Relaxed crystal structures

In3VO4 (P63), relaxed in r2SCAN+U:
{"group": "P6_3", "cell": {"a": 8.545, "c": 5.099}, "sites": [["In", "6c", 0.3658, 0.269, 0.52], ["V", "2b", "2/3", "1/3", 0.0023], ["O", "2b", "2/3", "1/3", 0.3432], ["O", "6c", 0.5668, 0.1176, 0.8805]]}

InV7O18 (P-1), relaxed in r2SCAN+U:
{"group": "P-1", "cell": {"a": 7.981, "b": 7.92, "c": 10.198, "alpha": 121.59, "beta": 122.14, "gamma": 52.82}, "sites": [["In", "1c", 0, 0.5, 0], ["V", "1f", 0.5, 0, 0.5], ["V", "2i", 0.5342, 0.4785, 0.2585], ["V", "2i", 0.0252, 0.2125, 0.1839], ["V", "2i", 0.7711, 0.9903, 0.324], ["O", "1a", 0, 0, 0], ["O", "1b", 0, 0, 0.5], ["O", "2i", 0.757, 0.3883, 0.2037], ["O", "2i", 0.5952, 0.2673, 0.3146], ["O", "2i", 0.6997, 0.475, 0.8956], ["O", "2i", 0.4903, 0.2891, 0.5855], ["O", "2i", 0.1454, 0.1776, 0.8388], ["O", "2i", 0.7949, 0.8929, 0.6614], ["O", "2i", 0.1074, 0.3534, 0.1752], ["O", "2i", 0.6409, 0.9052, 0.3415]]}

V3O7 (R3m), relaxed in r2SCAN+U:
{"group": "R3m", "cell": {"a": 20.129, "c": 8.549}, "sites": [["V", "9b", 0.4866, 0.9732, 0.964], ["V", "18c", 0.6664, 0.0402, 0.8366], ["O", "9b", 0.4517, 0.9034, 0.8492], ["O", "18c", 0.5892, 0.0466, 0.8781], ["O", "18c", 0.5413, 0.9487, 0.1248], ["O", "18c", 0.6867, 0.0016, 0.0052]]}

InV7O18 (C2), relaxed in r2SCAN+U:
{"group": "C2", "cell": {"a": 8.385, "b": 10.495, "c": 12.589, "beta": 91.21}, "sites": [["In", "2a", 0, 0.9803, 0], ["V", "2b", 0, 0.8495, 0.5], ["V", "4c", 0.1852, 0.2721, 0.0466], ["V", "4c", 0.8357, 0.9213, 0.2551], ["V", "4c", 0.1813, 0.5572, 0.4585], ["O", "4c", 0.1823, 0.1163, 0.028], ["O", "4c", 0.1692, 0.8334, 0.0233], ["O", "4c", 0.947, 0.993, 0.1666], ["O", "2a", 0, 0.3334, 0], ["O", "4c", 0.7195, 0.8085, 0.1826], ["O", "4c", 0.1656, 0.7127, 0.4835], ["O", "4c", 0.164, 0.9886, 0.48], ["O", "4c", 0.9499, 0.8501, 0.3475], ["O", "2b", 0, 0.4868, 0.5], ["O", "4c", 0.7087, 0.0301, 0.3201]]}

InV7O18 (P1), relaxed in r2SCAN+U:
{"group": "P1", "cell": {"a": 6.703, "b": 9.329, "c": 9.35, "alpha": 108.03, "beta": 101.09, "gamma": 99.63}, "sites": [["In", "1a", 0, 0, 0], ["V", "1a", 0.0905, 0.9492, 0.6238], ["V", "1a", 0.1021, 0.1864, 0.4112], ["V", "1a", 0.4925, 0.486, 0.5135], ["V", "1a", 0.496, 0.0641, 0.9278], ["V", "1a", 0.8904, 0.3717, 0.0436], ["V", "1a", 0.8923, 0.5881, 0.8093], ["V", "1a", 0.9896, 0.5471, 0.4465], ["O", "1a", 0.0209, 0.5796, 0.6722], ["O", "1a", 0.0273, 0.7712, 0.49], ["O", "1a", 0.035, 0.2455, 0.0473], ["O", "1a", 0.0418, 0.0456, 0.2398], ["O", "1a", 0.0576, 0.0999, 0.5497], ["O", "1a", 0.3002, 0.5719, 0.4761], ["O", "1a", 0.3271, 0.0416, 0.0307], ["O", "1a", 0.356, 0.9934, 0.7286], ["O", "1a", 0.3697, 0.2854, 0.4579], ["O", "1a", 0.6235, 0.5551, 0.7158], ["O", "1a", 0.6274, 0.2623, 0.9877], ["O", "1a", 0.672, 0.9654, 0.9586], ["O", "1a", 0.6781, 0.5146, 0.4233], ["O", "1a", 0.9284, 0.4469, 0.8958], ["O", "1a", 0.9395, 0.5048, 0.2205], ["O", "1a", 0.9534, 0.9537, 0.7531], ["O", "1a", 0.9654, 0.3186, 0.4069], ["O", "1a", 0.9714, 0.7599, 0.9494]]}
